Relaxed structures: amorphous SiO2/HfO2 with an oxide layer of 50% B and 50% C

Each slab has the added oxide between SiO2 below and HfO2 above. Learned potentials melted, quenched and relaxed it. DFT then relaxed only its middle, for up to 12 steps.

A slab (B4C4Hf24O110Si24), relaxed in r2SCAN:
166
Lattice="10.5 0 0 0 10.5 0 0 0 30" pbc="T T F"
O 7.376 3.233 5.269
O 6.539 0.26 5.677
Si 7.037 1.801 6.054
O 9.09 5.178 6.169
O 6.461 5.6 6.223
Si 7.638 4.477 6.31
O 8.537 1.467 6.582
O 10.352 9.984 6.639
O 4.227 7.091 6.683
O 6.605 8.215 6.742
O 5.668 2.308 6.794
O 0.634 2.072 6.862
O 10.481 7.232 6.897
Si 6.073 9.755 6.894
O 4.453 9.65 7.031
Si 5.798 6.813 7.052
Si 9.944 0.983 7.169
O 2.06 8.692 7.164
O 3.15 3.108 7.259
O 0.946 4.693 7.271
Si 10.15 5.696 7.295
Si 0.469 8.68 7.414
Si 3.575 8.362 7.501
Si 1.544 3.213 7.6
O 7.687 3.846 7.808
Si 4.573 2.698 7.92
O 6.627 10.364 8.31
O 5.784 6.479 8.66
O 9.738 0.863 8.769
O 5.279 3.87 8.835
O 9.519 5.755 8.788
O 4.537 1.378 8.876
O 0.088 8.867 8.996
O 3.736 7.984 9.09
O 1.504 2.949 9.188
Si 6.876 3.673 9.193
Si 5.978 0.838 9.441
O 7.002 2.115 9.605
Si 9.682 10.018 9.685
Si 4.954 7.168 9.857
O 9.699 3.562 9.996
O 7.467 4.759 10.235
Si 9.074 5.026 10.164
Si 0.589 2.983 10.544
O 4.495 5.954 10.818
O 5.876 8.155 10.766
O 5.75 0.325 10.911
O 8.77 9.823 10.875
O 1.507 9.989 11.085
O 1.559 3.95 11.389
O 10.471 1.84 11.594
O 9.604 5.623 11.569
C 1.833 10.209 12.192
Si 6.263 0.703 12.399
O 7.718 1.415 12.419
Si 4.537 5.778 12.432
Si 6.251 8.238 12.354
Si 9.235 1.907 12.747
O 7.748 7.767 12.688
O 2.97 5.724 12.837
Si 2.076 4.377 12.853
O 5.191 1.727 13.048
O 5.206 4.399 12.999
O 5.248 7.115 13.022
O 6.117 9.708 13.049
O 9.074 3.52 13.12
Si 9.73 5.029 13.102
O 2.191 10.409 13.286
O 2.957 3.156 13.444
O 0.739 4.77 13.643
Si 4.571 3.057 13.731
O 9.732 0.936 13.942
O 9.266 6.258 14.048
Si 8.539 7.722 14.098
O 9.406 9.08 14.332
B 9.572 10.383 14.838
O 4.174 8.39 15.233
O 4.783 2.982 15.317
C 4.191 7.225 15.282
O 7.45 7.593 15.314
O 4.204 6.067 15.395
O 1.347 8.139 15.89
O 2.044 4.634 16.133
C 1.798 9.185 16.061
O 9.688 0.131 16.167
O 10.324 3.925 16.184
C 0.943 4.257 16.154
O 2.284 10.238 16.214
B 4.689 2.089 16.384
B 7.623 6.903 16.473
O 5.742 1.279 16.665
O 8.773 6.408 16.937
O 3.565 2.071 17.18
O 6.38 6.698 17.198
B 5.505 7.805 17.582
O 6.108 8.975 17.65
Hf 9.703 0.681 18.11
O 4.28 7.477 18.132
O 8.006 1.797 18.216
O 0.827 1.973 18.207
Hf 6.348 0.425 18.333
Hf 2.564 0.818 18.393
O 0.946 9.926 18.537
O 7.872 4.421 18.57
O 1.01 4.583 18.607
Hf 9.649 5.635 18.601
O 8.214 9.86 18.625
O 4.3 10.365 18.746
O 4.48 4.801 18.767
O 0.675 7.016 18.891
Hf 2.627 5.838 18.998
Hf 6.376 5.711 19.118
O 8.32 6.762 19.561
O 5.97 2.019 19.722
Hf 7.954 2.943 19.943
O 2.761 2.085 19.956
Hf 0.83 3.082 19.991
Hf 4.396 8.724 19.999
O 9.685 1.848 20.123
Hf 4.426 3.239 20.119
Hf 1.029 8.62 20.072
Hf 7.827 8.595 20.127
O 2.811 7.333 20.235
O 5.981 7.339 20.172
O 9.681 4.425 20.442
O 6.191 9.832 20.497
O 6.228 4.389 20.625
O 2.654 4.562 20.566
O 9.702 9.32 20.626
O 2.645 9.806 20.579
O 0.93 3.284 22.21
O 4.424 3.285 22.208
O 7.926 3.289 22.204
O 0.924 8.535 22.206
O 4.433 8.536 22.204
O 7.923 8.537 22.207
O 0.925 0.56 22.406
O 4.429 0.56 22.4
O 7.927 0.565 22.391
O 0.929 5.81 22.402
O 4.427 5.812 22.398
O 7.926 5.813 22.399
Hf 2.677 4.695 22.694
Hf 6.176 4.697 22.689
Hf 9.676 4.699 22.689
Hf 2.676 9.948 22.689
Hf 6.179 9.945 22.689
Hf 9.674 9.947 22.69
Hf 0.926 2.033 23.794
Hf 4.428 2.03 23.791
Hf 7.926 2.031 23.786
Hf 0.927 7.281 23.79
Hf 4.428 7.281 23.789
Hf 7.926 7.282 23.791
O 2.678 0.882 24.217
O 6.181 0.88 24.214
O 9.672 0.883 24.217
O 2.676 3.323 24.168
O 6.175 3.322 24.16
O 9.675 3.325 24.161
O 2.678 6.134 24.217
O 6.175 6.131 24.216
O 9.676 6.133 24.215
O 2.677 8.574 24.158
O 6.176 8.574 24.165
O 9.671 8.575 24.162

A slab (B4C4Hf24O110Si24), relaxed in r2SCAN:
166
Lattice="10.5 0 0 0 10.5 0 0 0 30" pbc="T T F"
O 6.931 1.698 5.456
O 6.355 4.455 5.685
O 7.755 9.486 5.68
O 8.863 3.273 5.805
O 6.727 7.056 5.955
O 9.401 7.14 6.043
Si 7.271 3.165 6.1
Si 6.895 0.259 6.257
O 0.881 2.665 6.293
Si 8.002 7.991 6.342
O 5.298 10.439 6.26
O 4.234 6.1 6.37
Si 5.842 5.8 6.501
O 1.516 6.285 6.508
O 3.029 1.208 6.878
Si 10.006 3.238 6.942
O 3.01 3.944 6.9
Si 10.464 6.344 7.049
Si 2.876 5.554 7.093
Si 2.219 2.569 7.212
O 10.113 4.796 7.388
Si 4.367 0.51 7.463
O 7.133 3.147 7.713
O 7.339 0.576 7.816
O 8.03 8.326 7.926
O 6.109 5.636 8.088
O 9.803 2.257 8.26
O 5.075 1.674 8.366
O 4.183 9.731 8.425
O 10.271 7.116 8.473
Si 6.678 1.872 8.583
O 2.779 5.827 8.693
O 1.797 2.549 8.791
Si 8.895 7.682 9.131
Si 0.423 1.942 9.421
O 5.254 7.623 9.532
Si 6.235 6.317 9.552
O 0.869 0.388 9.768
O 7.829 6.603 9.764
Si 4.411 8.968 9.83
O 7.051 1.939 10.105
O 2.834 9.03 10.238
Si 2.541 5.536 10.259
O 9.174 8.688 10.352
O 3.395 4.211 10.7
O 5.788 5.32 10.732
O 0.969 5.487 10.666
O 10.375 2.599 10.753
Si 1.706 9.978 10.79
O 5.176 9.707 11.051
O 3.167 6.724 11.196
Si 4.737 4.438 11.624
Si 6.833 2.167 11.697
O 0.808 9.004 11.697
O 5.475 3.028 11.938
Si 8.858 8.218 11.899
O 2.352 0.413 12.071
O 9.569 6.78 12.127
O 7.274 8.465 12.059
Si 9.751 2.882 12.233
O 8.135 2.969 12.167
Si 0.322 5.731 12.162
Si 6.213 9.682 12.315
O 6.8 0.692 12.364
O 10.253 4.344 12.69
Si 3.134 6.484 12.823
B 0.269 9.417 12.874
O 4.216 5.25 12.955
O 1.55 6.194 13.136
O 9.482 9.193 13.091
O 10.267 1.758 13.241
C 2.293 10.438 13.283
O 3.528 7.801 13.64
O 5.589 9.344 13.746
O 1.176 9.996 13.775
O 3.318 10.396 13.987
Si 4.231 8.982 14.545
O 1.958 3.035 14.621
O 5.894 3.06 14.822
O 8.979 3.588 15.082
Hf 0.158 2.333 15.203
C 5.33 2.158 15.289
O 4.804 1.226 15.731
O 8.94 0.914 15.853
B 2.209 3.599 15.865
B 8.211 4.157 15.921
O 9.946 6.285 15.899
C 10.199 7.428 15.986
O 10.479 8.566 15.975
O 4.242 8.832 16.07
O 1.028 0.985 16.323
O 7.641 9.553 16.283
C 8.398 0.026 16.495
O 3.385 3.814 16.495
O 0.962 3.776 16.552
O 7.447 4.649 16.798
B 1.885 0.909 17.353
O 2.525 10.304 17.83
O 8.74 0.296 17.914
O 2.609 7.428 18.048
O 2.124 2.052 18.21
O 5.823 7.739 18.225
O 8.916 7.871 18.163
Hf 4.025 8.878 18.193
O 5.701 10.26 18.187
O 5.732 2.405 18.25
O 9.194 2.98 18.395
Hf 3.968 3.498 18.413
Hf 7.446 9.177 18.49
Hf 0.618 3.696 18.62
Hf 7.255 3.745 18.723
O 5.335 4.842 18.914
O 0.136 5.531 19.066
O 2.479 4.607 19.195
Hf 9.243 1.16 19.702
O 7.7 5.403 19.69
Hf 2.082 6.573 19.687
Hf 9.243 6.819 19.741
O 0.401 0.077 19.792
Hf 5.671 0.963 19.785
Hf 5.851 6.561 19.812
Hf 2.212 0.808 19.955
O 3.947 10.168 19.975
O 7.513 10.479 20.066
O 3.918 2.317 20.176
O 3.993 7.437 20.24
O 7.39 2.487 20.286
O 0.508 2.558 20.28
O 0.498 7.717 20.336
O 7.421 7.874 20.29
O 2.213 1.274 21.937
O 5.716 1.275 21.936
O 9.211 1.269 21.934
O 2.208 6.523 21.935
O 5.714 6.526 21.932
O 9.217 6.519 21.933
O 2.214 3.8 22.125
O 5.713 3.801 22.123
O 9.213 3.795 22.129
O 2.214 9.05 22.126
O 9.215 9.046 22.125
O 5.713 9.052 22.124
Hf 0.464 2.681 22.418
Hf 3.963 2.684 22.418
Hf 7.462 2.682 22.419
Hf 0.463 7.93 22.419
Hf 3.962 7.935 22.415
Hf 7.462 7.933 22.413
Hf 2.214 0.017 23.518
Hf 5.714 0.018 23.517
Hf 9.213 0.015 23.517
Hf 2.213 5.267 23.517
Hf 5.713 5.268 23.514
Hf 9.213 5.266 23.517
O 0.461 1.307 23.889
O 3.964 1.309 23.888
O 7.464 1.309 23.893
O 0.465 4.116 23.944
O 3.964 4.118 23.943
O 7.46 4.119 23.944
O 0.461 6.557 23.893
O 3.962 6.559 23.885
O 7.463 6.56 23.885
O 0.464 9.366 23.945
O 3.964 9.367 23.945
O 7.462 9.367 23.94

A slab (B4C4Hf24O110Si24), relaxed in r2SCAN:
166
Lattice="10.5 0 0 0 10.5 0 0 0 30" pbc="T T F"
O 0.493 5.216 5.362
O 2.573 7.153 5.55
O 10.473 7.84 5.805
O 10.097 2.412 5.966
Si 1.056 6.641 5.988
O 5.292 7.533 6.07
O 3.752 9.564 6.102
O 7.954 8.522 6.215
Si 0.107 3.94 6.354
O 7.368 5.939 6.43
Si 3.743 7.962 6.402
O 5.491 1.182 6.569
Si 6.806 7.455 6.686
O 10.063 10.273 6.692
O 2.925 1.389 6.841
Si 9.496 8.738 6.758
Si 4.159 0.345 6.994
O 8.011 1.134 7.102
Si 9.605 1.288 7.074
O 1.523 3.655 7.058
O 6.892 3.44 7.223
O 9.396 4.462 7.292
Si 6.64 1.864 7.5
Si 7.82 4.749 7.455
O 1.114 6.364 7.58
Si 2.595 2.684 7.732
O 3.295 7.754 7.967
O 3.906 3.559 8.051
O 6.683 7.696 8.297
O 9.544 8.254 8.319
O 5.128 5.672 8.519
O 4.412 10.347 8.531
O 10.08 1.79 8.568
Si 2.109 6.927 8.712
O 7.615 5.301 8.974
O 6.284 1.548 9.065
O 2.072 2.208 9.168
Si 4.027 4.717 9.172
Si 6.416 6.373 9.182
O 2.704 5.623 9.444
Si 5.494 0.278 9.719
Si 0.59 2.003 9.818
O 1.149 7.794 9.757
Si 10.041 7.824 9.752
O 9.868 6.051 10.137
O 6.608 9.636 10.087
O 4.51 4.099 10.549
O 0.244 3.419 10.555
O 6.619 7.026 10.673
O 8.953 8.361 10.766
O 0.433 0.818 10.918
C 9.163 5.473 10.914
O 3.793 8.198 10.914
Si 7.295 8.505 11.023
O 4.785 0.729 11.078
O 8.482 4.939 11.646
O 2.425 3.117 11.938
Si 3.89 3.821 12.035
Si 0.863 3.518 12.086
C 3.915 8.175 12.075
Si 0.094 0.837 12.573
Si 5.064 1.208 12.637
O 0.631 5.006 12.628
O 7.214 8.871 12.569
O 4.937 2.822 12.717
O 3.673 5.255 12.694
O 9.152 0.15 12.798
O 0.029 2.427 12.928
O 6.578 0.827 13.044
O 4.058 8.161 13.22
O 1.318 0.181 13.369
Si 7.704 10.212 13.428
O 3.918 0.536 13.51
B 3.51 5.688 14.008
Si 0.735 5.586 14.177
Si 2.543 0.643 14.407
O 2.263 6.104 14.393
O 10.083 6.695 14.386
O 4.624 5.671 14.745
O 2.311 2.174 14.897
O 7.76 9.91 14.978
O 0.371 4.482 15.288
O 2.662 10.12 15.614
B 4.879 6.065 16.05
O 10.193 1.576 16.219
Hf 9.401 6.323 16.259
O 6.188 6.412 16.257
Hf 1.163 2.859 16.368
O 5.983 3.372 16.793
O 4.554 1.366 16.917
B 5.728 2.054 16.905
O 3.912 6.208 16.938
O 8.017 7.677 16.878
Hf 7.274 9.837 16.923
O 8.549 4.81 16.976
O 0.277 9.15 17.03
O 6.948 1.323 17.142
O 0.595 6.941 17.208
O 5.497 9.184 17.151
B 6.886 6.905 17.31
C 1.057 8.191 17.277
Hf 3.748 10.086 17.329
O 2.271 8.264 17.601
O 1.642 4.276 17.695
Hf 10.22 0.556 17.926
O 1.621 1.439 18.014
Hf 7.612 3.351 18.102
Hf 2.534 5.872 18.288
O 8.459 10.119 18.541
O 6.715 6.691 18.621
O 9.386 2.33 18.67
O 3.371 10.095 19.23
O 6.179 2.995 19.424
O 3.707 5.115 19.585
O 8.358 4.512 19.776
O 1.338 6.748 19.799
O 0.22 10.276 19.815
Hf 2.187 1.008 19.905
O 9.655 6.766 19.951
C 0.265 6.194 20.197
Hf 7.606 6.484 20.358
O 3.545 2.234 20.456
Hf 4.772 3.779 20.467
Hf 9.553 3.088 20.615
Hf 8.847 10.166 20.671
O 0.342 5.069 20.858
O 7.66 8.538 20.868
O 8.346 1.533 21.009
O 0.759 1.987 21.032
O 6.184 5.285 21.09
O 10.042 3.44 22.642
O 10.039 6.939 22.643
O 10.041 10.438 22.646
O 4.79 3.445 22.653
O 4.789 6.941 22.653
O 4.79 10.441 22.65
O 2.071 3.437 22.847
O 7.32 3.438 22.838
O 2.07 6.94 22.848
O 7.317 6.936 22.845
O 2.07 10.438 22.85
O 7.32 10.438 22.837
Hf 0.957 1.687 23.132
Hf 6.205 1.687 23.128
Hf 0.958 5.188 23.128
Hf 6.203 5.185 23.136
Hf 0.956 8.687 23.131
Hf 6.205 8.688 23.13
Hf 3.543 3.438 24.239
Hf 8.793 3.435 24.227
Hf 3.543 6.938 24.24
Hf 8.794 6.934 24.229
Hf 3.544 10.438 24.238
Hf 8.791 10.436 24.229
O 4.84 1.691 24.605
O 10.088 1.69 24.602
O 4.84 5.189 24.614
O 10.089 5.185 24.599
O 4.842 8.69 24.609
O 10.089 8.684 24.603
O 2.397 1.688 24.664
O 7.647 1.685 24.651
O 2.397 5.188 24.659
O 7.648 5.184 24.657
O 2.399 8.688 24.663
O 7.648 8.689 24.652

A slab (B4C4Hf24O110Si24), relaxed in r2SCAN:
166
Lattice="10.5 0 0 0 10.5 0 0 0 29" pbc="T T F"
O 1.396 0.926 5.067
O 4.021 1.155 5.109
O 2.792 8.955 5.114
O 6.609 2.054 5.262
O 0.823 3.657 5.372
Si 2.76 0.124 5.527
O 9.337 1.757 5.514
O 4.731 3.863 5.637
O 4.261 6.503 5.564
Si 0.438 2.083 5.757
Si 5.057 2.26 5.795
Si 2.963 7.455 5.944
O 1.676 6.366 5.961
O 9.622 5.495 6.173
Si 7.914 2.068 6.267
Si 0.707 5.04 6.311
Si 5.08 5.308 6.362
O 6.716 5.609 6.375
Si 8.201 5.135 6.944
O 8.079 3.522 6.971
O 2.84 0.066 7.146
O 0.707 1.94 7.339
O 5.08 1.998 7.408
O 3.342 8.028 7.422
O 7.493 1.018 7.458
O 5.368 9.921 7.721
O 1.086 4.467 7.823
O 4.499 5.243 7.891
Si 3.788 9.513 7.915
Si 6.01 0.874 8.137
O 8.447 5.785 8.401
Si 0.792 3.009 8.542
O 9.216 8.191 9.17
O 9.821 2.941 9.264
O 1.239 8.62 9.269
O 9.882 0.266 9.357
Si 4.126 5.511 9.433
O 3.607 9.475 9.519
O 1.784 2.287 9.624
O 5.86 1.113 9.701
Si 8.93 6.67 9.675
Si 10.305 9.239 9.743
O 3.387 6.896 9.771
O 3.131 4.406 10.084
Si 2.643 8.294 10.073
Si 9.533 1.634 10.208
O 5.511 5.328 10.289
O 10.209 6.064 10.477
O 8.077 1.637 10.835
O 7.801 6.841 10.824
Si 6.508 1.543 11.107
Si 1.608 1.796 11.181
O 10.402 9.304 11.361
O 0.02 1.81 11.482
O 5.982 3.006 11.548
O 2.093 0.329 11.596
Si 2.788 4.335 11.679
Si 5.584 4.544 11.711
O 2.345 8.358 11.661
O 2.425 2.826 12.101
O 1.612 5.309 12.092
Si 0.091 5.844 12.073
O 6.133 0.42 12.193
Si 1.315 9.513 12.183
Si 7.186 6.975 12.288
O 6.198 8.242 12.308
O 4.161 4.703 12.457
O 6.627 5.434 12.624
O 9.576 4.738 12.715
O 0.066 7.173 12.959
Si 6.634 9.647 13.051
O 8.242 9.66 13.216
O 8.117 7.005 13.629
O 0.825 9.623 13.708
Hf 9.634 8.581 14.063
O 7.084 3.368 14.242
Hf 8.293 4.934 14.182
O 3.513 7.516 14.151
O 3.369 0.751 14.404
O 5.907 9.542 14.509
C 3.971 6.558 14.615
O 6.538 1.218 14.96
C 2.507 1.109 15.088
B 6.438 2.57 15.123
O 4.428 5.598 15.085
B 5.93 0.078 15.415
O 10.052 5.87 15.364
O 1.666 1.484 15.802
O 1.093 4.282 15.829
O 7.22 5.774 15.872
O 9.261 9.175 15.994
C 0.341 5.279 16.111
O 5.689 3.048 16.184
O 8.51 4.041 16.307
C 7.612 4.853 16.63
O 2.007 8.449 16.553
O 5.437 10.359 16.656
B 3.24 8.709 17.046
B 9.024 9.958 17.06
O 4.249 7.816 17.246
O 0.497 5.645 17.395
O 7.781 10.242 17.624
O 10.176 0.111 17.658
O 3.672 5.09 17.719
Hf 1.933 3.964 17.766
O 6.994 4.72 17.819
O 3.257 9.903 17.819
Hf 5.136 3.657 17.93
Hf 5.928 8.847 17.947
O 3.34 2.482 18.01
O 7.372 7.553 17.957
Hf 1.123 9.167 18.199
O 0.765 2.848 18.742
O 10.078 8.062 18.684
Hf 3.748 0.852 19.133
O 8.584 2.35 19.112
O 5.515 2.115 19.155
Hf 3.684 6.485 19.223
Hf 7.259 0.982 19.253
Hf 7.04 6.199 19.291
Hf 0.178 6.368 19.313
O 2.038 7.647 19.29
Hf 10.259 1.333 19.35
O 5.377 7.519 19.52
O 1.916 5.083 19.645
O 5.449 10.16 19.588
O 1.734 0.111 19.667
O 5.335 4.965 19.713
O 8.91 5.463 19.744
O 8.838 10.368 19.914
O 0.114 1.028 21.393
O 3.624 1.028 21.395
O 7.114 1.028 21.396
O 0.119 6.279 21.393
O 3.622 6.276 21.395
O 7.116 6.278 21.395
O 0.119 3.748 21.582
O 3.621 3.746 21.584
O 7.123 3.748 21.586
O 0.115 8.999 21.597
O 3.618 8.998 21.594
O 7.113 8.997 21.595
Hf 1.87 4.862 21.871
Hf 5.371 4.864 21.871
Hf 8.87 4.862 21.873
Hf 1.866 10.11 21.878
Hf 5.366 10.114 21.883
Hf 8.863 10.111 21.88
Hf 0.117 2.275 22.977
Hf 3.619 2.276 22.978
Hf 7.119 2.276 22.98
Hf 0.115 7.521 22.983
Hf 3.617 7.522 22.983
Hf 7.113 7.522 22.984
O 1.867 0.976 23.35
O 1.866 6.223 23.349
O 5.367 0.979 23.359
O 8.864 0.976 23.352
O 1.867 3.418 23.396
O 5.369 3.422 23.398
O 8.871 3.42 23.402
O 5.367 6.225 23.353
O 8.867 6.224 23.351
O 1.866 8.665 23.405
O 5.364 8.669 23.412
O 8.862 8.666 23.407

A slab (B4C4Hf24O110Si24), relaxed in r2SCAN:
166
Lattice="10.5 0 0 0 10.5 0 0 0 30" pbc="T T F"
O 1.267 0.123 5.48
O 0.49 7.967 5.585
O 6.557 0.323 5.675
O 2.345 2.781 5.652
O 9.202 10.196 5.721
O 3.813 0.568 5.792
O 9.549 5.747 5.973
Si 2.338 1.19 6.11
O 1.743 5.409 6.138
O 5.148 8.707 6.081
Si 0.176 9.542 6.053
O 7.135 4.186 6.298
Si 5.132 10.328 6.338
O 4.388 4.452 6.365
Si 0.481 6.482 6.371
O 7.004 6.656 6.394
Si 2.765 4.144 6.508
Si 7.849 10.387 6.606
Si 8.097 5.47 6.674
Si 6.256 7.944 7.013
Si 5.749 4.013 7.189
O 7.51 8.94 7.277
O 1.971 1.234 7.693
O 5.652 2.505 7.743
O 0.181 9.492 7.667
O 7.8 0.941 7.867
O 0.517 6.892 7.945
O 5.297 0.058 7.963
O 2.685 3.723 8.078
O 8.501 5.274 8.249
O 5.387 7.601 8.343
Si 6.307 1.23 8.515
O 5.978 4.854 8.579
Si 0.326 8.301 8.735
Si 2.272 2.344 8.823
Si 7.369 5.121 9.383
O 1.586 8.955 9.562
O 1.019 2.959 9.722
Si 5.888 7.492 9.861
O 9.825 7.848 9.948
O 3.133 1.667 10.013
O 6.381 1.316 10.116
O 7.207 6.562 10.058
O 0.631 5.619 10.306
O 7.703 4.019 10.519
O 6.423 8.9 10.46
Si 1.081 4.146 10.841
O 4.769 6.828 10.815
Si 0.019 6.89 11.125
Si 1.413 9.292 11.144
O 2.62 4.37 11.406
O 0.107 10.22 11.512
Si 3.068 1.223 11.591
O 2.725 10.13 11.603
Si 6.043 1.228 11.682
O 1.161 7.852 11.823
O 4.565 1.627 12.041
Si 6.94 8.926 12.008
O 0.104 3.776 12.079
Si 7.366 4.038 12.116
B 9.384 10.229 12.104
O 8.553 9.118 12.151
O 6.062 4.961 12.315
O 9.541 6.307 12.259
Si 5.266 6.391 12.314
O 7.037 2.346 12.469
O 6.372 10.378 12.484
O 8.972 0.93 12.637
O 2.187 1.847 12.794
O 6.266 7.641 12.758
Si 2.7 5.019 12.922
Si 10.103 4.987 13.144
O 3.902 6.117 13.126
O 8.5 4.226 13.164
O 1.264 5.603 13.285
B 8.053 1.566 13.382
O 3.086 3.776 13.916
B 2.49 2.548 13.951
O 4.782 0.604 14.666
O 7.83 1.568 14.671
O 9.989 5.029 14.795
O 2.189 2.044 15.184
O 2.264 8.759 15.281
O 7.172 6.045 15.389
C 5.343 0.902 15.626
O 6.402 8.151 15.834
C 7.137 7.207 15.986
C 2.693 9.485 16.055
Hf 8.886 5.246 16.341
O 10.232 1.824 16.539
O 5.876 1.207 16.629
Hf 8.321 1.495 16.682
O 3.153 10.246 16.829
Hf 1.382 2.659 16.873
O 3.507 3.882 16.944
O 8.182 7.198 16.929
O 8.119 3.597 17.072
O 0.562 4.455 17.139
C 3.671 5.04 17.094
O 3.826 6.175 17.212
O 8.592 10.255 17.416
B 0.422 5.248 18.265
O 9.607 5.689 18.416
O 1.875 1.865 18.679
O 7.732 1.733 18.775
O 7.011 5.425 18.914
O 1.725 9.079 18.898
O 1.481 5.591 18.983
O 6.908 8.751 18.953
Hf 2.845 0.089 19.146
Hf 8.091 7.178 19.054
Hf 8.11 3.617 19.251
Hf 8.313 10.356 19.42
O 4.583 10.086 19.668
O 9.948 3.271 19.778
O 9.471 8.402 19.779
O 4.254 4.583 19.865
O 10.071 0.385 20.294
Hf 2.675 5.547 20.532
Hf 0.753 2.098 20.585
Hf 5.84 5.441 20.603
O 4.53 7.069 20.628
Hf 5.716 8.803 20.625
Hf 0.682 8.954 20.583
O 2.007 0.251 20.969
O 7.17 3.848 20.988
O 7.175 7.132 20.974
O 7.123 10.347 21.034
O 1.939 3.704 21.09
O 1.79 7.326 21.11
O 0.633 1.957 22.712
O 5.88 1.962 22.717
O 0.625 5.46 22.715
O 5.877 5.456 22.702
O 0.626 8.951 22.717
O 5.88 8.952 22.71
O 3.157 1.955 22.91
O 8.406 1.959 22.905
O 3.151 5.456 22.904
O 8.404 5.459 22.914
O 3.154 8.954 22.905
O 8.405 8.96 22.918
Hf 2.042 0.205 23.196
Hf 7.293 0.209 23.201
Hf 2.041 3.705 23.195
Hf 7.29 3.709 23.195
Hf 2.036 7.206 23.199
Hf 7.292 7.208 23.195
Hf 4.625 1.956 24.3
Hf 9.877 1.958 24.294
Hf 4.627 5.455 24.287
Hf 9.875 5.457 24.303
Hf 4.626 8.953 24.293
Hf 9.877 8.957 24.304
O 0.67 0.208 24.667
O 3.479 0.204 24.724
O 5.919 0.205 24.668
O 8.73 0.214 24.729
O 0.67 3.709 24.667
O 3.479 3.707 24.721
O 5.92 3.712 24.668
O 8.728 3.706 24.724
O 0.669 7.208 24.677
O 3.478 7.206 24.72
O 5.918 7.202 24.663
O 8.727 7.209 24.729

A slab (B4C4Hf24O110Si24), relaxed in r2SCAN:
166
Lattice="10.5 0 0 0 10.5 0 0 0 30" pbc="T T F"
O 7.506 3.908 5.358
O 5.923 6.235 5.548
O 10.264 2.8 5.636
Si 8.931 3.667 6.144
Si 6.281 4.722 6.12
O 4.933 3.802 6.191
O 3.517 6.931 6.177
O 5.306 8.948 6.19
O 1.143 0.468 6.266
O 2.437 2.69 6.272
Si 5.055 7.336 6.414
O 4.754 1.205 6.484
O 9.44 5.187 6.454
Si 0.943 2.064 6.551
O 1.452 8.335 6.672
Si 3.985 2.627 6.821
O 1.377 5.684 6.997
Si 4.836 10.209 7.148
Si 2.263 7.018 7.18
Si 1.723 9.815 7.251
O 8.547 2.899 7.527
O 6.855 5.044 7.609
O 3.308 9.922 7.576
Si 10.419 5.594 7.676
O 5.298 7.05 8.001
O 0.447 2.175 8.121
O 3.798 2.827 8.425
O 10.167 6.987 8.452
O 5.816 10.239 8.454
Si 6.586 6.3 8.593
Si 9.658 3 8.706
O 7.691 7.498 8.658
O 1.031 9.946 8.672
O 2.628 7.058 8.761
O 10.247 4.505 8.858
Si 9.06 7.498 9.543
O 4.374 8.705 9.902
Si 5.198 10.068 9.924
O 4.085 0.733 10.018
Si 3.818 2.321 9.979
O 6.428 5.584 10.017
O 8.891 2.615 10.054
O 9.667 8.874 10.095
Si 3.11 7.741 10.153
Si 0.648 9.534 10.175
O 1.808 8.539 10.739
O 8.656 6.655 10.883
O 6.445 10.173 10.947
O 2.593 2.478 11.14
O 4.876 2.907 11.141
O 1.034 5.535 11.054
O 0.495 0.297 11.176
Si 7.324 5.83 11.347
O 3.71 6.71 11.269
Si 8.429 2.914 11.586
O 7.938 4.421 11.899
O 7.207 1.947 12.002
Si 7.18 0.346 12.229
C 1.06 5.573 12.216
Si 3.79 2.403 12.302
O 6.276 6.622 12.305
Si 10.109 0.772 12.442
O 9.729 2.37 12.418
O 8.722 10.407 12.447
Si 4.723 7.168 12.488
O 4.66 8.816 12.469
O 3.987 0.939 12.972
O 1.08 5.605 13.379
Si 4.742 10.062 13.511
O 3.707 3.466 13.569
O 6.325 10.482 13.558
O 0.421 0.604 13.816
O 4.176 6.689 13.901
O 8.662 6.59 14.113
B 3.734 3.758 14.83
O 0.501 8.949 14.786
O 1.154 3.211 14.89
O 4.19 9.514 14.902
B 0.69 10.29 14.865
C 0.034 3.492 15.019
O 9.419 3.776 15.161
C 8.441 6.451 15.244
Hf 3.768 7.675 15.622
O 1.845 7.232 15.694
B 0.866 8.136 15.865
O 1.189 0.328 16.017
O 3.823 4.024 16.034
O 7.652 0.825 16.188
O 8.235 6.326 16.38
O 5.133 6.492 16.49
C 7.423 10.247 16.52
O 7.194 9.15 16.863
O 0.223 8.335 17.056
O 3.02 1.863 17.204
Si 1.578 1.196 17.291
O 3.54 8.588 17.43
O 0.447 2.311 17.633
B 5.481 6.162 17.715
Hf 3.626 3.426 18.302
O 5.02 5.051 18.453
O 1.607 0.089 18.623
O 6.27 6.946 18.558
O 2.022 4.954 18.71
O 9.197 4.649 18.898
Hf 0.098 8.917 18.886
O 8.855 10.09 18.884
Hf 0.378 3.686 19.09
O 5.534 9.74 19.183
O 4.836 2.273 19.283
Hf 3.569 8.941 19.251
O 9.214 7.567 19.401
Hf 7.31 8.613 19.367
O 2.286 2.7 19.718
O 1.671 7.926 19.711
O 7.304 1.938 20.252
O 4.029 7.293 20.254
Hf 5.628 0.905 20.385
O 10.426 2.176 20.428
Hf 8.83 5.848 20.402
Hf 5.588 5.901 20.381
Hf 2.24 6.069 20.388
Hf 8.871 0.871 20.473
Hf 1.725 1.025 20.529
O 7.134 7.276 20.81
O 3.549 10.451 20.79
O 7.187 4.744 20.918
O 3.796 4.85 20.927
O 0.332 5.108 20.861
O 0.215 10.076 20.879
O 7.309 9.966 20.976
O 1.976 0.772 22.573
O 5.477 0.776 22.573
O 8.978 0.771 22.574
O 1.975 6.019 22.557
O 5.473 6.023 22.556
O 8.979 6.02 22.56
O 1.976 3.49 22.757
O 5.478 3.494 22.76
O 8.98 3.49 22.755
O 1.976 8.745 22.764
O 5.478 8.748 22.767
O 8.976 8.744 22.764
Hf 0.229 4.607 23.039
Hf 3.726 4.606 23.038
Hf 7.23 4.606 23.036
Hf 0.227 9.859 23.056
Hf 3.727 9.858 23.055
Hf 7.228 9.86 23.057
Hf 1.976 7.265 24.146
Hf 5.476 7.266 24.146
Hf 8.976 7.268 24.147
Hf 1.977 2.022 24.155
Hf 5.478 2.024 24.155
Hf 8.979 2.024 24.154
O 0.23 0.725 24.532
O 3.728 0.724 24.53
O 7.228 0.727 24.532
O 0.23 5.97 24.515
O 3.725 5.969 24.514
O 7.225 5.972 24.51
O 0.227 3.169 24.573
O 3.726 3.167 24.571
O 7.23 3.169 24.57
O 0.225 8.412 24.577
O 3.725 8.41 24.575
O 7.227 8.412 24.579
